Relaxed surfaces of NaGaH4 (I41/a)

Miller indices refer to the conventional cell with roughly a = 4.9 Å, c = 11.1 Å. A slab's termination, or an adsorbate's site, needn't be the most stable one. Unless it was free, the lattice is the bulk crystal's, which may come from another functional.

A (001) slab (4 Ga, 16 H and 4 Na atoms), relaxed in r2SCAN:
24
Lattice="4.8787 0 0 0 4.8787 0 0 0 25.4342" pbc="T T F"
H 3.127 2.524 7.343
H 1.752 4.794 7.343
Ga 2.439 3.659 8.209
Na 0 1.22 8.38
H 1.306 3.016 9.132
H 3.573 4.302 9.132
H 1.247 0.634 10.39
H 3.631 1.806 10.39
Na 0 3.659 11.225
Ga 2.439 1.22 11.268
H 3.02 0.029 12.146
H 1.859 2.411 12.146
H 0.58 0.029 13.288
H 4.299 2.411 13.288
Ga 0 1.22 14.166
Na 2.439 3.659 14.209
H 3.687 0.634 15.044
H 1.192 1.806 15.044
H 3.745 3.016 16.302
H 1.133 4.302 16.302
Na 2.439 1.22 17.054
Ga 0 3.659 17.225
H 0.687 2.524 18.091
H 4.191 4.794 18.091
